Relaxed surfaces of Ta7Cu3O19 (P63/m)

Miller indices refer to the conventional cell with roughly a = 6.2 Å, c = 20.2 Å. A slab's termination, or an adsorbate's site, needn't be the most stable one. Unless it was free, the lattice is the bulk crystal's, which may come from another functional.

A (11-22) slab (24 Cu, 152 O and 56 Ta atoms), relaxed in r2SCAN+U with the first 90 atoms held:
232
Lattice="10.7943 0 0 0 21.1591 0 0 0 28.1473" pbc="T T F"
O 7.359 13.379 11.731
O 7.196 5.163 11.764
O 8.995 15.742 11.764
O 8.991 0.677 12.03
O 1.803 11.267 11.997
O 6.718 19.785 12.005
O 10.389 13.255 12.133
O 3.906 19.698 12.288
Ta 0.159 0.603 12.448
Ta 7.047 0.608 12.432
O 2.265 4.621 12.407
O 4.935 4.623 12.4
O 3.841 13.172 12.402
Ta 7.206 15.126 12.475
Ta 0 7.826 12.585
Cu 5.397 7.826 12.585
Cu 0 18.406 12.585
Ta 5.397 18.406 12.585
Ta 3.588 0.527 12.695
Ta 3.747 15.044 12.738
Ta 10.635 15.05 12.721
O 6.954 2.48 12.768
O 5.86 11.029 12.769
O 8.529 11.031 12.763
O 6.889 17.114 12.881
O 0.405 2.397 13.037
O 1.803 14.975 13.14
O 8.991 4.385 13.172
O 4.077 17.027 13.164
O 3.436 2.273 13.438
O 3.598 10.49 13.406
O 1.799 21.069 13.406
Ta 7.047 4.216 13.544
O 5.397 0.404 13.558
Ta 0.159 4.211 13.56
O 1.491 8.727 13.557
O 0 10.983 13.558
O 10.623 16.87 13.673
Ta 3.588 4.135 13.807
O 0.171 6.252 13.798
O 9.474 8.64 13.84
O 5.86 14.737 13.912
O 8.529 14.739 13.905
Cu 2.699 7.367 14.074
Cu 8.096 7.367 14.074
Cu 2.699 17.947 14.074
Cu 8.096 17.947 14.074
O 7.663 21.155 14.242
O 10.332 21.157 14.235
O 6.718 6.095 14.308
O 5.226 8.483 14.349
Ta 1.809 10.599 14.34
O 5.568 19.024 14.474
O 5.397 3.751 14.59
O 3.906 6.008 14.59
Ta 5.238 10.523 14.587
Ta 9.144 10.518 14.603
O 0 14.331 14.59
O 1.799 4.245 14.742
O 1.962 12.461 14.709
O 3.598 14.825 14.742
O 7.2 10.349 14.975
O 1.32 18.867 14.983
O 3.594 20.919 15.007
O 4.992 12.338 15.11
O 9.303 18.78 15.266
O 7.663 3.704 15.385
O 10.332 3.706 15.378
O 9.238 12.255 15.379
Ta 1.65 20.849 15.41
Ta 5.556 20.844 15.426
Ta 1.809 14.208 15.452
Cu 0 6.908 15.563
Ta 5.397 6.908 15.563
Ta 0 17.488 15.563
Cu 5.397 17.488 15.563
O 1.557 1.562 15.746
O 0.463 10.111 15.747
O 3.132 10.113 15.74
Ta 5.238 14.132 15.699
Ta 9.144 14.127 15.716
Ta 8.985 20.768 15.673
O 1.491 16.196 15.859
O 5.802 1.479 16.015
O 7.2 14.057 16.118
O 9.474 16.109 16.142
O 3.594 3.468 16.15
O 8.833 1.356 16.416
O 8.995 9.572 16.383
O 7.196 20.151 16.383
O 3.283 12.33 7.398
O 10.735 12.456 7.47
O 7.494 12.349 8.158
O 7.272 1.774 8.254
O 10.525 1.905 8.293
O 5.135 10.232 8.297
Ta 1.613 12.672 8.437
O 10.733 16.422 8.544
Ta 4.748 12.249 8.613
O 3.474 16.514 8.64
Ta 9.194 12.599 8.714
O 1.71 14.418 8.721
O 1.32 20.798 8.717
O 5.38 20.796 8.674
O 3.446 1.561 8.93
O 5.092 14.076 8.913
O 9.188 20.671 8.933
Ta 8.919 1.565 9.177
O 9.833 6.079 9.339
O 9.289 14.32 9.27
Ta 5.593 1.29 9.393
Ta 1.671 1.531 9.413
O 7.13 5.485 9.5
Ta 1.581 16.394 9.48
Cu 5.243 19.218 9.545
O 7.323 16.175 9.628
O 1.576 3.478 9.692
Ta 10.742 19.991 9.678
Cu 10.151 7.91 9.846
O 3.159 12.108 9.782
Ta 4.86 15.947 9.763
Ta 9.177 16.278 9.845
O 1.464 18.26 9.766
O 5.443 3.339 9.857
Ta 5.426 9.279 9.912
O 0.52 11.977 9.858
O 9.451 18.181 9.986
O 8.897 3.263 10.115
O 3.577 5.498 10.177
O 10.703 0.816 10.419
O 5.418 11.597 10.418
O 8.935 11.586 10.355
O 7.203 0.889 10.462
Ta 5.56 5.025 10.511
O 5.46 7.496 10.491
Ta 8.872 5.101 10.573
O 7.128 9.704 10.605
O 5.177 17.671 10.619
Ta 1.765 5.066 10.685
O 3.845 9.606 10.882
O 3.178 15.633 10.85
Cu 8.069 19.068 10.918
O 0.462 15.853 10.96
Cu 2.689 19.025 10.993
O 4.865 0.901 11.231
O 2.147 0.991 11.25
O 1.246 7.005 11.163
Cu 2.76 8.104 11.251
Cu 7.921 8.132 11.339
O 10.556 9.432 11.269
O 10.765 4.712 11.509
Ta 7.227 11.528 11.543
O 5.425 15.182 11.509
Ta 10.6 11.371 11.626
O 0.263 19.885 11.579
Ta 3.674 11.457 11.723
O 9.251 6.908 11.787
O 5.406 10.081 16.479
Ta 1.665 3.341 16.627
Ta 5.588 3.314 16.568
O 6.842 7.802 16.622
O 5.203 15.982 16.604
O 10.738 20.589 16.626
Ta 8.99 3.313 16.737
O 5.567 5.323 16.806
O 4.027 7.682 16.806
O 3.187 13.801 16.846
O 0.476 13.742 16.874
O 2.334 20.218 17.134
Cu 8.06 6.45 17.198
O 4.989 20.187 17.248
O 1.265 5.109 17.283
Cu 2.71 6.388 17.392
O 10.653 7.571 17.353
Cu 2.469 16.966 17.411
Cu 8.241 16.976 17.404
O 0.198 18.059 17.428
O 9.275 5.042 17.522
Ta 3.725 9.544 17.554
Ta 10.553 9.495 17.564
O 5.433 13.514 17.566
O 8.99 13.766 17.644
O 10.678 2.721 17.699
O 7.262 3.119 17.734
Ta 7.111 9.521 17.738
O 1.874 9.351 17.925
O 7.212 11.444 18.036
O 2.344 2.692 18.262
O 6.721 17.821 18.276
O 5.009 2.678 18.35
O 3.762 11.317 18.361
O 10.639 11.315 18.403
Ta 5.335 16.393 18.438
O 3.933 17.765 18.408
Ta 6.7 19.943 18.417
Ta 0.061 19.951 18.463
O 8.779 9.232 18.644
Cu 0.045 16.604 18.585
O 8.978 19.639 18.592
O 5.532 9.142 18.679
Ta 3.8 13.149 18.682
Ta 10.605 13.182 18.665
Ta 3.434 19.869 18.702
Ta 10.761 6.046 18.849
O 7.025 0.511 18.944
Cu 5.049 5.179 18.875
Ta 7.105 13.125 18.879
O 6.85 15.248 19.067
O 0.134 0.469 19.194
O 1.868 13.209 19.165
O 3.999 15.202 19.238
O 3.403 0.399 19.368
Cu 1.99 15.349 19.405
O 1.676 19.3 19.416
Cu 8.772 15.453 19.458
Ta 6.7 2.468 19.591
Ta 10.77 2.451 19.624
O 1.418 6.923 19.58
O 10.73 15.051 19.555
O 5.288 19.633 19.601
O 0.134 4.334 19.756
O 9.348 6.697 19.784
O 8.781 13.03 19.835
Ta 3.411 2.408 19.856
Cu 7.892 5.606 19.922
Cu 2.731 5.703 19.884
O 5.497 12.891 19.857
O 8.927 2.352 19.979
O 6.711 4.24 20.099
O 3.743 4.236 20.151
O 5.228 1.98 20.677
O 1.669 2.236 20.695

A (11-21) slab (24 Cu, 152 O and 56 Ta atoms), relaxed in r2SCAN+U with the first 96 atoms held:
232
Lattice="10.7943 0 0 5.3972 20.4592 0 0 0 27.8333" pbc="T T F"
O 1.32 0.331 11.603
Ta 1.65 2.354 11.736
O 6.889 10.55 11.668
Ta 5.556 2.351 11.753
O 1.557 4.255 11.796
O 9.303 0.286 11.896
O 3.594 6.199 11.919
O 5.397 16.245 11.874
Ta 8.985 2.312 12.008
O 4.077 10.505 11.96
O 8.995 16.755 11.952
O 5.802 4.212 12.074
Ta 7.206 12.517 12.17
Ta 1.65 6.086 12.311
Ta 5.556 6.083 12.328
O 5.568 8.137 12.267
O 7.359 14.413 12.264
Cu 2.699 9.28 12.377
Cu 8.096 9.28 12.377
Ta 3.747 12.475 12.442
Ta 10.635 12.477 12.425
Ta 5.397 19.51 12.377
Cu 10.794 19.51 12.377
O 8.833 4.148 12.49
O 10.623 10.424 12.487
Ta 8.985 6.044 12.583
O 10.389 14.349 12.679
Ta 7.206 16.249 12.745
O 7.196 1.805 12.801
O 12.115 8.056 12.793
O 12.597 12.362 12.834
O 10.794 2.316 12.88
O 6.889 18.275 12.858
O 3.841 14.306 12.957
Ta 10.635 16.209 13
Ta 14.541 16.207 13.017
O 9.303 8.01 13.086
O 14.871 18.23 13.151
O 10.794 5.778 13.413
O 12.597 16.197 13.425
O 7.196 6.289 13.492
O 2.265 2.012 13.616
O 4.935 2.013 13.609
O 5.86 12.239 13.633
O 8.529 12.24 13.626
O 10.623 18.149 13.677
Cu 5.397 9.043 13.917
Ta 10.794 9.043 13.917
Cu 8.096 19.273 13.917
Cu 13.493 19.273 13.917
O 2.265 5.847 14.207
O 4.935 5.848 14.2
O 5.86 16.074 14.224
O 8.529 16.075 14.217
O 5.568 20.397 14.156
O 3.598 11.798 14.341
O 8.991 1.89 14.408
O 10.794 12.308 14.42
O 12.286 10.076 14.747
O 12.115 20.315 14.683
Ta 7.047 1.879 14.816
Ta 10.953 1.877 14.833
O 6.954 3.78 14.876
O 8.991 5.724 14.999
O 9.474 10.031 15.04
O 10.794 15.77 14.953
O 14.392 16.281 15.032
O 9.303 20.27 14.975
Ta 3.588 1.838 15.088
O 11.199 3.738 15.154
Ta 12.603 12.042 15.25
O 10.965 7.662 15.346
O 12.756 13.938 15.344
Ta 7.047 5.611 15.391
Ta 10.953 5.609 15.408
Cu 2.699 8.806 15.456
Cu 8.096 8.806 15.456
Ta 5.238 12.003 15.505
Ta 9.144 12 15.522
Cu 5.397 19.035 15.456
Ta 10.794 19.035 15.456
O 3.436 3.674 15.569
O 5.226 9.95 15.567
Ta 3.588 5.569 15.663
O 4.992 13.874 15.759
Ta 12.603 15.774 15.825
O 1.799 1.331 15.881
O 6.718 7.581 15.873
O 7.2 11.887 15.914
O 12.286 17.801 15.938
O 5.397 1.841 15.96
O 9.238 13.831 16.037
Ta 5.238 15.735 16.08
Ta 9.144 15.732 16.097
O 3.906 7.536 16.166
O 9.474 17.755 16.23
O 5.365 2.92 7.406
O 2.014 2.741 7.469
O 2.535 7.393 7.908
O 10.889 0.86 8.112
O 5.406 6.843 8.108
O 3.754 12.923 8.107
O 11.036 13.112 8.132
O 8.939 2.709 8.166
Cu 2.054 0.479 8.25
Cu 8.831 0.617 8.307
O 6.811 0.738 8.436
Ta 3.758 2.877 8.387
O 3.976 0.705 8.548
Cu 12.773 9.116 8.467
O 11.022 4.741 8.571
Ta 11.09 2.837 8.673
Ta 7.037 2.868 8.661
O 7.106 4.709 8.687
O 10.891 16.762 8.683
O 3.566 4.698 8.789
O 12.717 10.933 8.778
O 14.495 17.113 8.795
O 8.923 6.727 8.853
O 9.309 11.09 8.921
O 7.108 12.917 8.927
Ta 12.827 12.737 9.016
Ta 3.709 6.637 9.109
O 11.041 8.44 9.144
O 12.797 14.867 9.201
Ta 6.957 6.587 9.26
Ta 10.773 6.57 9.342
Ta 5.312 12.878 9.293
Ta 9.586 12.858 9.296
Cu 5.368 19.918 9.288
Cu 8.171 9.769 9.397
Ta 10.869 20.132 9.363
O 5.207 10.918 9.463
O 5.15 14.847 9.517
O 9.16 14.842 9.601
Ta 12.748 16.63 9.581
O 12.26 18.772 9.605
O 6.808 8.534 9.73
O 9.441 18.727 9.743
O 1.924 2.479 9.774
O 5.298 2.724 9.801
O 7.136 16.86 9.816
Ta 5.24 16.63 9.944
Ta 9.495 16.645 9.92
O 3.99 8.401 9.986
O 1.813 6.489 10.281
O 5.404 6.135 10.365
O 7.618 2.492 10.547
O 10.39 2.554 10.511
O 11.226 12.668 10.526
Cu 7.962 19.734 10.51
Cu 13.689 19.732 10.512
Cu 10.548 9.624 10.603
O 13.918 12.75 10.632
O 5.16 18.642 10.63
Ta 5.326 9.527 10.713
O 5.602 0.372 11.094
O 10.332 6.286 11.148
O 11.2 16.535 11.083
O 7.67 6.291 11.162
O 8.948 12.468 11.214
O 13.901 16.556 11.176
O 5.479 12.832 11.268
O 3.611 2.259 11.561
O 7.203 15.85 16.271
O 5.332 5.287 16.593
O 10.376 1.52 16.733
O 11.392 11.747 16.749
O 3.231 11.86 16.681
O 5.198 17.719 16.736
O 7.652 1.615 16.76
O 1.893 5.662 16.814
Cu 10.856 8.575 17.005
Ta 5.448 8.652 16.99
O 10.168 5.353 17.157
Cu 13.448 18.748 17.166
O 7.585 5.296 17.324
O 11.279 15.599 17.306
O 14.032 15.59 17.289
Cu 8.186 18.655 17.317
O 11.007 20.003 17.273
O 9.105 11.36 17.407
O 7.049 9.562 17.612
O 5.498 11.765 17.621
Ta 1.624 1.278 17.87
Ta 5.965 1.435 17.86
O 3.483 1.299 17.968
O 5.552 15.315 17.991
O 8.919 15.69 18.052
O 6.814 19.811 18.078
O 14.742 19.764 18.185
Ta 9.206 1.25 18.281
O 4.199 9.608 18.273
O 5.679 3.222 18.409
O 1.633 3.264 18.36
Cu 8.202 8.356 18.447
Ta 5.784 5.196 18.526
O 5.626 7.192 18.521
Ta 3.694 11.626 18.466
Ta 5.441 18.262 18.508
Ta 1.905 5.064 18.63
Cu 10.935 18.649 18.57
Ta 9.011 5.046 18.679
Ta 7.419 11.494 18.658
Ta 10.723 11.629 18.652
O 9.085 3.217 18.788
O 10.895 9.287 18.766
O 3.777 5.091 18.942
Cu 3.113 8.304 18.985
O 7.318 13.348 18.954
O 7.352 1.037 19.082
O 12.689 11.272 19.055
O 10.761 13.398 19.075
O 6.903 17.311 19.147
O 10.868 1.253 19.191
O 3.87 13.301 19.248
Ta 14.58 15.287 19.177
Ta 10.547 15.481 19.185
O 9.114 7.022 19.38
Ta 7.176 15.244 19.41
O 14.943 17.282 19.404
Ta 10.943 7.578 19.515
O 10.949 5.395 19.574
O 1.973 6.988 19.558
O 7.244 5.126 19.711
O 9.156 11.235 19.709
O 12.797 15.314 19.657
O 10.791 17.213 19.656
Cu 6.028 8.782 19.775
O 6.455 10.646 19.967
O 8.863 15.235 20.348
O 5.602 15.18 20.406

A (11-25) slab (30 Cu, 190 O and 70 Ta atoms), relaxed in r2SCAN+U with the first 152 atoms held:
290
Lattice="10.7943 0 0 5.3972 25.5267 0 0 0 29.6287" pbc="T T F"
O 10.965 6.109 11.698
O 12.597 11.438 11.766
O 1.557 1.035 11.881
O 1.799 3.899 11.879
O 5.568 21.641 11.864
O 5.397 24.34 11.894
O 5.802 0.863 12.104
O 6.718 5.784 12.12
O 12.286 18.507 12.172
O 7.663 3.167 12.292
O 10.332 3.171 12.287
Cu 2.699 7.058 12.346
Cu 8.096 7.058 12.346
O 12.286 8.512 12.338
O 7.359 13.509 12.256
O 11.257 15.92 12.305
O 13.926 15.924 12.3
Cu 5.397 19.821 12.346
Ta 10.794 19.821 12.346
O 12.115 21.316 12.286
O 8.833 0.606 12.436
O 3.906 5.603 12.354
O 5.86 10.944 12.405
O 8.529 10.949 12.4
O 9.474 18.327 12.406
O 7.663 23.718 12.392
O 10.332 23.722 12.387
O 9.303 21.135 12.521
O 9.474 8.332 12.572
O 10.389 13.253 12.588
O 3.598 10.216 12.813
O 3.841 13.081 12.811
O 5.397 15.302 12.798
O 5.226 18.001 12.828
O 3.594 2.678 12.926
O 5.226 8.006 12.994
O 14.389 23.229 13.027
O 10.794 10.625 13.128
O 8.995 15.711 13.113
Ta 1.65 2.39 13.215
Ta 5.556 2.379 13.229
Ta 8.985 2.222 13.434
Ta 5.556 23.013 13.393
Ta 12.444 23.023 13.379
Ta 5.397 6.107 13.58
Cu 10.794 6.107 13.58
Ta 7.206 14.885 13.563
Cu 8.096 18.87 13.58
Cu 13.493 18.87 13.58
Ta 8.985 22.855 13.597
Ta 12.603 9.992 13.727
Ta 3.747 14.717 13.781
Ta 10.635 14.727 13.768
Ta 5.238 9.834 13.931
Ta 9.144 9.824 13.945
O 10.794 1.588 14.032
O 7.196 22.029 14.047
O 12.597 14.511 14.134
O 5.568 4.207 14.166
O 7.2 9.536 14.234
O 7.196 1.997 14.347
O 10.965 19.739 14.332
O 12.351 24.659 14.349
O 10.794 22.438 14.362
O 1.32 3.882 14.588
O 6.889 16.605 14.64
O 5.802 24.488 14.572
O 12.756 11.607 14.724
O 2.265 1.265 14.76
O 4.935 1.269 14.755
O 9.303 3.701 14.823
Cu 2.699 5.156 14.814
Cu 8.096 5.156 14.814
O 6.889 6.61 14.806
O 5.86 14.018 14.774
O 8.529 14.022 14.768
Ta 5.397 17.919 14.814
Cu 10.794 17.919 14.814
O 6.718 19.414 14.754
O 3.132 9.047 14.868
O 11.257 9.043 14.874
O 4.077 16.425 14.874
O 4.935 21.82 14.855
O 13.06 21.816 14.86
O 8.833 24.231 14.905
O 4.077 6.43 15.041
O 14.7 19.233 14.989
O 4.992 11.351 15.057
O 8.995 8.315 15.281
O 9.238 11.179 15.28
O 10.794 13.401 15.266
O 10.623 16.099 15.297
O 8.991 0.776 15.395
O 10.623 6.104 15.463
O 8.991 21.327 15.495
O 5.397 8.724 15.596
O 3.598 13.81 15.582
Ta 0.159 0.477 15.697
Ta 7.047 0.488 15.684
Ta 7.047 21.122 15.847
Ta 3.588 0.32 15.902
Ta 10.953 21.111 15.861
Cu 5.397 4.205 16.048
Ta 10.794 4.205 16.048
Ta 12.603 12.983 16.031
Cu 8.096 16.968 16.048
Cu 13.493 16.968 16.048
Ta 14.382 20.953 16.066
Ta 7.206 8.09 16.195
Ta 5.238 12.826 16.236
Ta 9.144 12.815 16.25
Ta 3.747 7.922 16.413
Ta 10.635 7.933 16.4
O 12.593 20.127 16.515
O 10.794 25.213 16.501
O 10.965 2.305 16.634
O 7.2 12.609 16.602
O 1.803 7.634 16.702
O 1.799 0.095 16.816
O 5.568 17.837 16.8
O 5.397 20.536 16.831
O 6.954 22.757 16.817
O 11.199 22.586 17.04
O 6.718 1.98 17.056
O 12.286 14.704 17.108
O 7.359 9.705 17.192
O 3.132 12.12 17.237
O 11.257 12.116 17.242
O 12.115 17.512 17.223
O 13.06 24.89 17.229
O 15.729 24.894 17.223
O 3.906 1.799 17.291
Cu 2.699 3.254 17.283
Cu 8.096 3.254 17.283
O 1.491 4.709 17.274
O 5.86 7.141 17.342
O 8.529 7.145 17.337
O 9.474 14.523 17.343
Cu 5.397 16.017 17.283
Ta 10.794 16.017 17.283
O 7.663 19.914 17.329
O 10.332 19.919 17.323
O 14.23 22.329 17.373
O 9.474 4.528 17.509
O 10.389 9.449 17.525
O 9.303 17.331 17.457
O 3.598 6.413 17.75
O 3.841 9.277 17.748
O 5.397 11.499 17.735
O 5.226 14.198 17.765
O 5.226 4.203 17.931
O 8.991 24.401 17.863
O 5.193 1.543 7.278
O 1.932 2.02 7.292
O 9.67 1.379 7.523
O 10.922 13.852 7.84
O 4.088 13.95 8.059
Ta 3.474 1.614 8.278
O 7.504 13.799 8.436
Ta 11.117 1.566 8.509
Ta 6.649 1.396 8.612
Ta 12.617 13.763 8.961
Ta 5.623 13.968 9.035
O 2.111 0.467 9.129
Ta 9.401 13.708 9.068
O 6.989 3.041 9.216
O 10.994 3.21 9.349
Cu 12.977 23 9.332
O 3.547 2.993 9.398
O 11.164 23.574 9.426
O 6.879 20.616 9.496
O 7.749 0.225 9.63
O 5.147 0.864 9.588
O 12.066 7.931 9.611
O 12.781 15.403 9.735
O 14.791 20.659 9.683
O 6.627 23.377 9.696
O 2.886 12.565 9.84
Cu 10.801 21.807 9.837
Cu 8.6 22.816 9.752
O 2.136 5.215 9.939
O 5.293 5.215 9.928
O 9.216 7.588 9.915
Cu 2.787 8.9 9.924
Cu 7.918 8.886 9.931
O 7.043 10.497 9.929
Cu 8.654 20.393 9.909
O 14.783 23.278 9.911
O 10.528 0.323 9.971
O 5.415 15.578 9.951
Ta 5.479 21.728 9.971
O 11.226 13.118 10.087
O 9.302 15.21 10.072
O 4.128 10.139 10.28
O 8.976 12.328 10.259
O 10.782 17.324 10.288
O 5.442 12.704 10.37
O 10.438 20.074 10.437
O 8.899 4.627 10.541
O 10.53 10.05 10.527
O 14.262 17.544 10.544
O 8.982 24.752 10.595
Ta 3.676 4.566 10.689
Ta 7.022 4.357 10.836
Cu 13.357 20.969 10.841
Ta 10.958 4.393 10.91
Ta 10.733 8.062 10.853
Ta 7.053 24.947 10.862
Ta 10.853 24.875 10.957
Ta 14.469 24.86 11.014
Cu 4.99 8.587 11.135
Ta 12.411 16.859 11.084
Ta 7.203 11.679 11.305
O 7.362 16.83 11.331
Ta 3.716 11.604 11.388
Ta 4.841 16.648 11.445
Ta 9.193 16.664 11.431
O 5.392 3.396 11.498
Ta 10.651 11.628 11.484
O 12.644 24.095 11.613
O 8.956 11.756 18.012
Ta 7.109 24.146 18.063
Ta 12.443 19.131 18.211
Ta 14.383 24.013 18.229
Ta 10.991 24.186 18.169
O 10.842 6.667 18.271
O 14.351 19.094 18.317
Ta 5.873 19.219 18.265
Ta 9.188 18.916 18.503
Ta 5.455 2.44 18.623
Ta 7.163 11.109 18.643
Ta 9.026 6.043 18.706
Cu 13.309 14.999 18.743
Ta 5.227 6.023 18.845
Ta 3.744 10.976 18.81
Ta 10.79 11.054 18.754
Cu 8.208 14.777 18.809
Ta 1.943 5.764 18.925
O 12.65 10.957 18.953
O 5.692 0.27 19.124
O 7.221 5.585 19.094
O 10.935 15.745 19.106
O 7.281 18.362 19.115
O 5.373 23.391 19.163
O 10.88 18.518 19.296
O 12.697 23.564 19.327
O 12.342 20.698 19.411
O 1.417 0.052 19.519
O 6.836 12.617 19.618
Cu 2.526 1.608 19.683
O 6.895 2.721 19.735
O 5.657 10.063 19.723
Ta 5.303 14.124 19.665
O 5.698 20.611 19.691
O 7.663 22.858 19.668
O 10.296 23.014 19.674
Cu 8.144 1.425 19.77
O 3.649 5.251 19.751
Cu 10.72 14.012 19.812
O 14.581 25.413 19.77
O 0.99 4.551 19.94
O 4.205 12.468 19.917
O 6.776 15.223 19.94
O 9.061 20.344 19.928
O 4.129 2.453 20.025
O 11.05 9.336 19.954
O 8.432 10.032 20.042
O 3.892 15.279 19.967
O 1.879 7.279 20.188
O 10.522 12.21 20.171
O 5.39 7.263 20.272
O 9.19 7.152 20.377
O 3.263 9.903 20.606
Ta 12.391 22.105 20.562
Ta 6.068 22.225 20.638
Cu 4.672 0.74 20.742
Cu 11.405 3 20.793
Ta 9.192 21.904 20.783
Ta 5.4 25.443 20.762
Ta 9.582 8.872 20.933
Ta 5.057 8.895 21.158
O 14.066 22.069 21.187
Ta 1.936 8.683 21.336
O 10.91 1.434 21.713
O 5.621 23.829 21.726
O 7.518 21.773 21.81
O 10.845 21.789 21.78
O 3.414 8.185 22.319
O 11.004 8.761 22.315
O 6.322 9.14 22.334
